Relaxed point defects in Ta3AlC2 (P63/mmc)

Each is one defect in a periodic cell, named by the atoms that it adds and removes. Nearby atoms may have rearranged, and its site needn't be the most stable one. Unless it was free, the lattice is the bulk crystal's, which may come from another functional.

One interstitial H atom (Al8C16HTa24), relaxed in r2SCAN with the lattice free:
49
Lattice="3.0875 5.3477 0 3.0875 -5.3477 0 0 0 -19.2271" pbc="T T T"
C 3.096 -1.78 -17.949
C 1.557 0.897 -17.946
C 4.645 0.903 -17.949
C 3.106 3.568 -17.949
Ta 3.104 -3.561 -16.669
Ta 1.557 -0.882 -16.669
Ta 4.645 -0.885 -16.708
Ta 3.098 1.787 -16.669
Al 4.645 -2.584 -14.476
Al 3.174 -0.036 -14.476
Al 6.116 -0.036 -14.476
Al 1.557 -2.668 -14.449
H 1.557 0.897 -13.289
Ta 3.107 -3.563 -12.231
Ta 1.557 -0.879 -12.231
Ta 4.645 -0.886 -12.208
Ta 3.096 1.785 -12.231
C 3.101 -1.777 -10.946
C 1.557 0.897 -10.912
C 4.645 0.897 -10.946
C 3.101 3.571 -10.946
Ta 1.557 -2.668 -9.636
Ta 0.013 0.006 -9.618
Ta 3.102 0.006 -9.618
Ta 1.557 2.68 -9.618
C 3.1 -3.559 -8.321
C 1.557 -0.887 -8.321
C 4.645 -0.886 -8.322
C 3.103 1.789 -8.321
Ta 3.101 -1.777 -7.062
Ta 1.557 0.897 -7.061
Ta 4.645 0.897 -7.062
Ta 3.101 3.571 -7.062
Al 1.557 -2.668 -4.83
Al 0.013 0.005 -4.83
Al 3.102 0.005 -4.83
Al 1.557 2.68 -4.83
Ta 3.101 -1.777 -2.605
Ta 1.557 0.897 -2.607
Ta 4.645 0.897 -2.605
Ta 3.102 3.571 -2.605
C 3.102 -3.56 -1.341
C 1.557 -0.885 -1.341
C 4.645 -0.886 -1.341
C 3.101 1.788 -1.341
Ta 1.557 -2.668 -0.03
Ta 0.015 0.007 -0.035
Ta 3.099 0.007 -0.035
Ta 1.557 2.678 -0.035

One interstitial He atom (Al18C36HeTa54), relaxed in r2SCAN with the lattice free:
109
Lattice="9.2786 0 0 4.6393 -8.0355 0 -0.0001 0.0001 -19.1988" pbc="T T T"
Ta 3.096 -5.361 -19.189
Ta 6.187 -5.363 -19.188
Ta 9.278 -5.361 -19.189
Ta 1.548 -2.679 -19.189
Ta 0.004 -0.001 -19.188
Ta 3.091 -0.001 -19.187
C 6.187 -7.146 -17.871
C 9.283 -7.145 -17.887
C 12.369 -7.144 -17.887
C 4.638 -4.465 -17.887
C 7.736 -4.465 -17.887
C 10.826 -4.467 -17.872
C 3.095 -1.792 -17.887
C 6.187 -1.789 -17.908
C 9.279 -1.792 -17.887
Ta 10.826 -6.257 -16.608
Ta 4.631 -6.248 -16.621
Ta 7.742 -6.248 -16.621
Ta 3.098 -3.572 -16.608
Ta 6.187 -3.557 -16.642
Ta 9.276 -3.572 -16.608
Ta 1.548 -0.906 -16.621
Ta 4.656 -0.905 -16.642
Ta 7.718 -0.904 -16.642
He 6.186 -7.145 -14.382
Al 3.11 -5.369 -14.382
Al 9.266 -5.368 -14.382
Al 6.189 -5.126 -14.382
Al 1.548 -2.665 -14.382
Al 4.653 -2.674 -14.382
Al 7.719 -2.673 -14.382
Al 3.298 -0.12 -14.382
Al 9.079 -0.122 -14.382
Al 6.187 -0.018 -14.382
Ta 10.826 -6.257 -12.156
Ta 3.098 -3.572 -12.156
Ta 9.275 -3.572 -12.157
Ta 4.631 -6.247 -12.143
Ta 7.742 -6.247 -12.143
Ta 6.187 -3.557 -12.122
Ta 1.547 -0.906 -12.143
Ta 4.655 -0.904 -12.122
Ta 7.718 -0.904 -12.122
C 6.187 -7.145 -10.894
C 9.283 -7.144 -10.877
C 12.369 -7.144 -10.877
C 4.638 -4.465 -10.877
C 7.736 -4.465 -10.877
C 10.826 -4.467 -10.893
C 3.095 -1.792 -10.877
C 6.187 -1.788 -10.856
C 9.279 -1.792 -10.877
Ta 10.826 -8.035 -9.561
Ta 3.096 -5.361 -9.576
Ta 6.187 -5.363 -9.577
Ta 9.278 -5.361 -9.576
Ta 1.547 -2.679 -9.576
Ta 4.637 -2.683 -9.561
Ta 7.736 -2.683 -9.561
Ta 0.004 -0.001 -9.577
Ta 3.091 -0.001 -9.577
C 4.639 -6.252 -8.266
C 7.734 -6.252 -8.266
C 10.826 -6.25 -8.262
C 3.092 -3.575 -8.262
C 6.187 -3.577 -8.261
C 9.282 -3.575 -8.262
C 1.547 -0.896 -8.266
C 4.637 -0.894 -8.261
C 7.736 -0.894 -8.261
Ta 6.187 -7.145 -7.002
Ta 9.279 -7.144 -6.999
Ta 12.373 -7.145 -6.998
Ta 4.64 -4.468 -6.998
Ta 7.733 -4.468 -6.998
Ta 10.826 -4.467 -7.002
Ta 3.093 -1.788 -6.998
Ta 6.187 -1.788 -6.996
Ta 9.281 -1.788 -6.998
Al 6.187 -5.363 -4.783
Al 9.282 -5.358 -4.783
Al 12.37 -5.358 -4.783
Al 4.64 -2.681 -4.783
Al 7.734 -2.682 -4.783
Al 10.826 -2.684 -4.783
Al 0.004 -0.001 -4.783
Al 3.091 -0.001 -4.783
Al 6.187 -0.002 -4.783
Ta 6.187 -7.146 -2.564
Ta 9.279 -7.145 -2.567
Ta 12.373 -7.145 -2.567
Ta 4.64 -4.468 -2.567
Ta 7.734 -4.468 -2.567
Ta 10.826 -4.467 -2.563
Ta 3.093 -1.788 -2.567
Ta 6.187 -1.789 -2.569
Ta 9.281 -1.788 -2.567
C 4.64 -6.252 -1.299
C 7.734 -6.252 -1.299
C 10.826 -6.25 -1.303
C 3.092 -3.575 -1.303
C 6.187 -3.577 -1.305
C 9.282 -3.576 -1.303
C 1.548 -0.897 -1.299
C 4.638 -0.894 -1.305
C 7.736 -0.894 -1.305
Ta 10.826 -8.035 -0.004
Ta 4.637 -2.683 -0.004
Ta 7.737 -2.683 -0.005

One interstitial N atom (Al18C36NTa54), relaxed in r2SCAN with the lattice free:
109
Lattice="4.642 8.0402 0 4.642 -8.0402 0 0 0 -19.1452" pbc="T T T"
Ta 3.098 -5.361 -19.142
Ta 4.643 -2.674 -19.143
Ta 0.001 0.002 -19.142
Ta 3.101 -0.003 -19.143
Ta 6.185 -0.003 -19.143
Ta 1.546 2.679 -19.142
C 4.643 -4.479 -17.833
C 3.096 -1.786 -17.849
C 6.19 -1.786 -17.849
C 1.538 0.899 -17.833
C 4.643 0.893 -17.849
C 7.748 0.899 -17.833
C 3.096 3.574 -17.846
C 6.19 3.574 -17.846
C 4.643 6.253 -17.846
Ta 3.092 -3.563 -16.592
Ta 6.194 -3.563 -16.592
Ta 1.556 -0.902 -16.592
Ta 4.643 -0.893 -16.577
Ta 7.73 -0.902 -16.592
Ta 3.107 1.784 -16.592
Ta 6.179 1.784 -16.592
Ta 4.643 4.467 -16.579
Ta 4.643 -6.253 -16.502
N 4.643 -6.253 -14.364
Al 1.553 -2.677 -14.364
Al 4.643 -2.694 -14.364
Al 7.733 -2.677 -14.364
Al 3.083 0.007 -14.364
Al 6.203 0.007 -14.364
Al 1.654 2.741 -14.364
Al 4.643 2.675 -14.364
Al 7.632 2.741 -14.364
Al 4.643 7.919 -14.364
Ta 4.643 -6.253 -12.226
Ta 4.643 -0.893 -12.151
Ta 3.092 -3.563 -12.136
Ta 6.194 -3.563 -12.136
Ta 1.556 -0.902 -12.136
Ta 7.73 -0.902 -12.136
Ta 3.107 1.784 -12.136
Ta 6.179 1.784 -12.136
Ta 4.643 4.467 -12.148
C 4.643 -4.479 -10.895
C 3.096 -1.786 -10.878
C 6.19 -1.786 -10.878
C 1.538 0.899 -10.895
C 4.643 0.893 -10.878
C 7.748 0.899 -10.895
C 3.096 3.574 -10.882
C 6.19 3.574 -10.882
C 4.643 6.253 -10.882
Ta 3.098 -5.361 -9.585
Ta 1.548 -2.68 -9.571
Ta 4.643 -2.674 -9.585
Ta 0.001 0.002 -9.585
Ta 3.101 -0.003 -9.585
Ta 6.185 -0.003 -9.585
Ta 1.546 2.679 -9.585
Ta 4.643 2.681 -9.571
Ta 3.096 5.36 -9.571
C 4.643 -6.253 -8.269
C 3.098 -3.574 -8.27
C 6.188 -3.574 -8.27
C 1.549 -0.891 -8.27
C 4.643 -0.893 -8.266
C 7.738 -0.891 -8.27
C 3.094 1.785 -8.27
C 6.192 1.785 -8.27
C 4.643 4.467 -8.266
Ta 4.643 -4.467 -7.01
Ta 3.096 -1.787 -7.007
Ta 6.19 -1.787 -7.007
Ta 1.548 0.894 -7.01
Ta 4.643 0.893 -7.007
Ta 7.738 0.894 -7.01
Ta 3.095 3.573 -7.006
Ta 6.191 3.573 -7.006
Ta 4.643 6.254 -7.006
Al 3.098 -5.361 -4.791
Al 1.549 -2.679 -4.791
Al 4.643 -2.675 -4.791
Al 0.001 0.002 -4.791
Al 3.1 -0.002 -4.791
Al 6.186 -0.002 -4.791
Al 1.547 2.679 -4.791
Al 4.643 2.679 -4.791
Al 3.095 5.361 -4.791
Ta 4.643 -4.467 -2.572
Ta 3.096 -1.787 -2.575
Ta 6.19 -1.787 -2.575
Ta 1.548 0.894 -2.572
Ta 4.643 0.893 -2.575
Ta 7.738 0.894 -2.572
Ta 3.095 3.573 -2.576
Ta 6.191 3.573 -2.576
Ta 4.643 6.254 -2.576
C 4.643 -6.253 -1.313
C 3.098 -3.574 -1.312
C 6.188 -3.574 -1.312
C 1.549 -0.891 -1.312
C 4.643 -0.893 -1.317
C 7.738 -0.891 -1.312
C 3.094 1.785 -1.312
C 6.192 1.785 -1.312
C 4.643 4.467 -1.317
Ta 1.548 -2.68 -0.012
Ta 4.643 2.681 -0.012
Ta 3.096 5.36 -0.012

One interstitial F atom (Al18C36FTa54), relaxed in r2SCAN with the lattice free:
109
Lattice="4.6393 8.0354 0 4.6393 -8.0354 0 0 0 -19.1983" pbc="T T T"
C 4.64 -4.474 -17.913
C 3.098 -1.783 -17.908
C 6.183 -1.783 -17.908
C 1.539 0.898 -17.913
C 4.64 0.888 -17.908
C 7.742 0.898 -17.913
C 3.099 3.574 -17.905
C 6.182 3.574 -17.905
C 4.64 6.244 -17.905
Ta 4.64 -6.25 -16.678
Ta 3.094 -3.568 -16.647
Ta 6.187 -3.568 -16.647
Ta 1.55 -0.895 -16.647
Ta 4.64 -0.893 -16.625
Ta 7.73 -0.895 -16.647
Ta 3.097 1.784 -16.647
Ta 6.184 1.784 -16.647
Ta 4.64 4.464 -16.614
F 4.64 -6.25 -14.404
Al 1.595 -2.651 -14.404
Al 4.64 -2.707 -14.404
Al 7.686 -2.651 -14.404
Al 3.069 0.014 -14.404
Al 6.212 0.014 -14.404
Al 4.64 2.624 -14.404
Al 1.834 2.844 -14.404
Al 7.446 2.844 -14.404
Al 4.64 7.704 -14.404
Ta 3.094 -3.568 -12.161
Ta 6.187 -3.568 -12.161
Ta 1.55 -0.895 -12.161
Ta 4.64 -0.893 -12.182
Ta 7.73 -0.895 -12.161
Ta 3.097 1.784 -12.161
Ta 6.184 1.784 -12.161
Ta 4.64 4.464 -12.193
Ta 4.64 -6.25 -12.13
C 4.64 -4.474 -10.895
C 3.098 -1.783 -10.899
C 6.183 -1.783 -10.899
C 1.539 0.898 -10.895
C 4.64 0.888 -10.899
C 7.742 0.898 -10.895
C 3.099 3.574 -10.902
C 6.182 3.574 -10.902
C 4.64 6.244 -10.902
Ta 3.092 -5.356 -9.582
Ta 1.546 -2.679 -9.591
Ta 4.64 -2.678 -9.597
Ta 0.001 -0.002 -9.582
Ta 3.094 0 -9.597
Ta 6.187 0 -9.597
Ta 1.55 2.68 -9.582
Ta 4.64 2.68 -9.591
Ta 3.095 5.356 -9.591
C 4.64 -6.25 -8.28
C 3.094 -3.57 -8.285
C 6.187 -3.57 -8.285
C 1.549 -0.893 -8.285
C 4.64 -0.893 -8.285
C 7.732 -0.893 -8.285
C 3.095 1.785 -8.285
C 6.186 1.785 -8.285
C 4.64 4.464 -8.286
Ta 4.64 -4.464 -7.018
Ta 3.094 -1.785 -7.025
Ta 6.186 -1.785 -7.025
Ta 1.548 0.893 -7.018
Ta 4.64 0.892 -7.025
Ta 7.733 0.893 -7.018
Ta 3.094 3.571 -7.023
Ta 6.187 3.571 -7.023
Ta 4.64 6.25 -7.023
Al 3.092 -5.356 -4.805
Al 1.549 -2.678 -4.805
Al 4.64 -2.673 -4.805
Al 0.001 -0.002 -4.805
Al 3.098 -0.002 -4.805
Al 6.183 -0.002 -4.805
Al 1.549 2.68 -4.805
Al 4.64 2.677 -4.805
Al 3.093 5.358 -4.805
Ta 4.64 -4.464 -2.591
Ta 3.094 -1.785 -2.584
Ta 6.186 -1.785 -2.584
Ta 1.548 0.893 -2.591
Ta 4.64 0.892 -2.584
Ta 7.733 0.893 -2.591
Ta 3.094 3.571 -2.586
Ta 6.187 3.571 -2.586
Ta 4.64 6.25 -2.586
C 4.64 -6.25 -1.329
C 3.094 -3.57 -1.324
C 6.187 -3.57 -1.324
C 1.549 -0.893 -1.324
C 4.64 -0.893 -1.324
C 7.732 -0.893 -1.324
C 3.095 1.785 -1.324
C 6.186 1.785 -1.324
C 4.64 4.464 -1.323
Ta 3.092 -5.356 -0.027
Ta 1.546 -2.679 -0.018
Ta 4.64 -2.678 -0.012
Ta 0.001 -0.002 -0.027
Ta 3.094 0 -0.012
Ta 6.187 0 -0.012
Ta 1.55 2.68 -0.027
Ta 4.64 2.68 -0.018
Ta 3.095 5.356 -0.018

One interstitial S atom (Al18C36STa54), relaxed in r2SCAN with the lattice free:
109
Lattice="4.6475 8.0498 0 4.6475 -8.0498 0 0 0 -19.2556" pbc="T T T"
Ta 4.651 -2.685 -19.231
Ta 3.104 -0.005 -19.216
Ta 6.198 -0.006 -19.231
Ta 1.55 2.685 -19.216
Ta 4.652 2.682 -19.238
Ta 7.743 2.682 -19.238
Ta 3.097 5.365 -19.231
Ta 6.198 5.36 -19.238
Ta 4.644 8.044 -19.216
C 4.647 -4.474 -17.922
C 3.099 -1.794 -17.922
C 6.198 -1.792 -17.924
C 1.55 0.892 -17.917
C 4.65 0.893 -17.922
C 7.745 0.893 -17.922
C 3.101 3.576 -17.922
C 6.198 3.575 -17.918
C 4.649 6.256 -17.922
Ta 4.649 -6.264 -16.659
Ta 3.1 -3.58 -16.662
Ta 6.198 -3.579 -16.661
Ta 1.55 -0.897 -16.659
Ta 4.65 -0.898 -16.661
Ta 7.745 -0.898 -16.661
Ta 3.1 1.786 -16.659
Ta 6.198 1.785 -16.662
Ta 4.648 4.47 -16.662
Al 4.649 -2.686 -14.447
Al 3.101 -0.004 -14.447
Al 6.198 -0.003 -14.447
Al 1.55 2.683 -14.447
Al 4.656 2.684 -14.447
Al 7.74 2.684 -14.447
Al 3.099 5.364 -14.447
Al 6.198 5.355 -14.447
Al 4.647 8.046 -14.447
Ta 4.649 -6.264 -12.234
Ta 3.1 -3.58 -12.231
Ta 6.198 -3.579 -12.232
Ta 1.55 -0.897 -12.234
Ta 4.65 -0.898 -12.232
Ta 7.745 -0.898 -12.232
Ta 3.1 1.786 -12.234
Ta 6.198 1.785 -12.231
Ta 4.648 4.47 -12.231
C 4.647 -4.474 -10.972
C 3.099 -1.794 -10.972
C 6.198 -1.792 -10.969
C 1.55 0.892 -10.977
C 4.65 0.893 -10.972
C 7.745 0.893 -10.972
C 3.101 3.576 -10.972
C 6.198 3.575 -10.975
C 4.649 6.256 -10.972
Ta 4.651 -2.685 -9.662
Ta 3.104 -0.005 -9.677
Ta 6.198 -0.006 -9.662
Ta 1.55 2.685 -9.677
Ta 4.652 2.682 -9.656
Ta 7.743 2.682 -9.656
Ta 3.097 5.365 -9.662
Ta 6.198 5.36 -9.656
Ta 4.644 8.044 -9.677
C 4.65 -6.264 -8.366
C 3.097 -3.582 -8.357
C 6.198 -3.574 -8.352
C 1.55 -0.896 -8.366
C 4.654 -0.901 -8.352
C 7.741 -0.901 -8.352
C 3.098 1.785 -8.366
C 6.198 1.789 -8.357
C 4.651 4.468 -8.357
Ta 1.55 0.892 -7.155
Ta 4.635 -4.462 -7.103
Ta 3.104 -1.81 -7.103
Ta 4.666 0.897 -7.103
Ta 7.729 0.897 -7.103
Ta 3.113 3.587 -7.103
Ta 6.198 3.575 -7.073
Ta 4.644 6.24 -7.103
Ta 6.198 -1.792 -7.036
Al 3.115 -5.378 -4.819
Al 6.198 -4.916 -4.819
Al 1.55 -2.669 -4.819
Al 4.567 -2.733 -4.819
Al 3.492 -0.229 -4.819
Al 8.904 -0.229 -4.819
Al 6.198 0.091 -4.819
S 1.55 0.892 -4.819
Al 4.634 2.672 -4.819
Al 3.181 5.316 -4.819
Ta 6.198 -1.792 -2.601
Ta 6.198 3.575 -2.565
Ta 4.635 -4.462 -2.535
Ta 3.104 -1.81 -2.535
Ta 1.55 0.892 -2.483
Ta 4.666 0.897 -2.535
Ta 7.729 0.897 -2.535
Ta 3.113 3.587 -2.535
Ta 4.644 6.24 -2.535
C 4.65 -6.264 -1.272
C 3.097 -3.582 -1.281
C 6.198 -3.574 -1.286
C 1.55 -0.896 -1.272
C 4.654 -0.901 -1.286
C 7.741 -0.901 -1.286
C 3.098 1.785 -1.272
C 6.198 1.789 -1.281
C 4.651 4.468 -1.281

One interstitial O atom (Al18C36OTa54), relaxed in r2SCAN with the lattice free:
109
Lattice="4.6375 8.0324 0 4.6375 -8.0324 0 0 0 -19.1731" pbc="T T T"
C 4.639 -4.475 -17.875
C 3.094 -1.784 -17.877
C 6.183 -1.784 -17.877
C 1.536 0.899 -17.875
C 4.639 0.891 -17.877
C 7.741 0.899 -17.875
C 3.094 3.571 -17.875
C 6.183 3.571 -17.875
C 4.639 6.246 -17.875
Ta 4.639 -6.247 -16.6
Ta 3.091 -3.565 -16.614
Ta 6.186 -3.565 -16.614
Ta 1.55 -0.897 -16.614
Ta 4.639 -0.892 -16.601
Ta 7.727 -0.897 -16.614
Ta 3.098 1.784 -16.614
Ta 6.179 1.784 -16.614
Ta 4.639 4.463 -16.6
O 4.639 -6.247 -14.385
Al 1.558 -2.671 -14.385
Al 4.639 -2.694 -14.385
Al 7.719 -2.671 -14.385
Al 3.079 0.008 -14.385
Al 6.199 0.008 -14.385
Al 1.672 2.749 -14.385
Al 4.639 2.665 -14.385
Al 7.606 2.749 -14.385
Al 4.639 7.889 -14.385
Ta 4.639 -6.247 -12.17
Ta 3.091 -3.565 -12.156
Ta 6.186 -3.565 -12.156
Ta 1.55 -0.897 -12.156
Ta 4.639 -0.892 -12.168
Ta 7.727 -0.897 -12.156
Ta 3.098 1.784 -12.156
Ta 6.179 1.784 -12.156
Ta 4.639 4.463 -12.17
C 4.639 -4.475 -10.894
C 3.094 -1.784 -10.893
C 6.183 -1.784 -10.893
C 1.536 0.899 -10.894
C 4.639 0.891 -10.893
C 7.741 0.899 -10.894
C 3.094 3.571 -10.895
C 6.183 3.571 -10.895
C 4.639 6.246 -10.895
Ta 3.092 -5.354 -9.584
Ta 1.546 -2.678 -9.585
Ta 4.639 -2.675 -9.593
Ta 0.001 -0.001 -9.584
Ta 3.095 -0.001 -9.593
Ta 6.182 -0.001 -9.593
Ta 1.548 2.678 -9.584
Ta 4.639 2.678 -9.585
Ta 3.093 5.355 -9.585
C 4.639 -6.247 -8.276
C 3.094 -3.569 -8.28
C 6.184 -3.569 -8.28
C 1.548 -0.892 -8.28
C 4.639 -0.892 -8.278
C 7.729 -0.892 -8.28
C 3.093 1.784 -8.28
C 6.184 1.784 -8.28
C 4.639 4.463 -8.278
Ta 4.639 -4.463 -7.014
Ta 3.093 -1.785 -7.016
Ta 6.184 -1.785 -7.016
Ta 1.547 0.893 -7.014
Ta 4.639 0.892 -7.016
Ta 7.73 0.893 -7.014
Ta 3.093 3.57 -7.015
Ta 6.185 3.57 -7.015
Ta 4.639 6.248 -7.015
Al 3.093 -5.355 -4.798
Al 1.548 -2.677 -4.798
Al 4.639 -2.673 -4.798
Al 0.001 0 -4.798
Al 3.096 -0.002 -4.798
Al 6.181 -0.002 -4.798
Al 1.547 2.677 -4.798
Al 4.639 2.676 -4.798
Al 3.092 5.356 -4.798
Ta 4.639 -4.463 -2.582
Ta 3.093 -1.785 -2.58
Ta 6.184 -1.785 -2.58
Ta 1.547 0.893 -2.582
Ta 4.639 0.892 -2.58
Ta 7.73 0.893 -2.582
Ta 3.093 3.57 -2.581
Ta 6.185 3.57 -2.581
Ta 4.639 6.248 -2.581
C 4.639 -6.247 -1.32
C 3.094 -3.569 -1.317
C 6.184 -3.569 -1.317
C 1.548 -0.892 -1.317
C 4.639 -0.892 -1.318
C 7.729 -0.892 -1.317
C 3.093 1.784 -1.317
C 6.184 1.784 -1.317
C 4.639 4.463 -1.318
Ta 3.092 -5.354 -0.012
Ta 1.546 -2.678 -0.011
Ta 4.639 -2.675 -0.004
Ta 0.001 -0.001 -0.012
Ta 3.095 -0.001 -0.004
Ta 6.182 -0.001 -0.004
Ta 1.548 2.678 -0.012
Ta 4.639 2.678 -0.011
Ta 3.093 5.355 -0.011
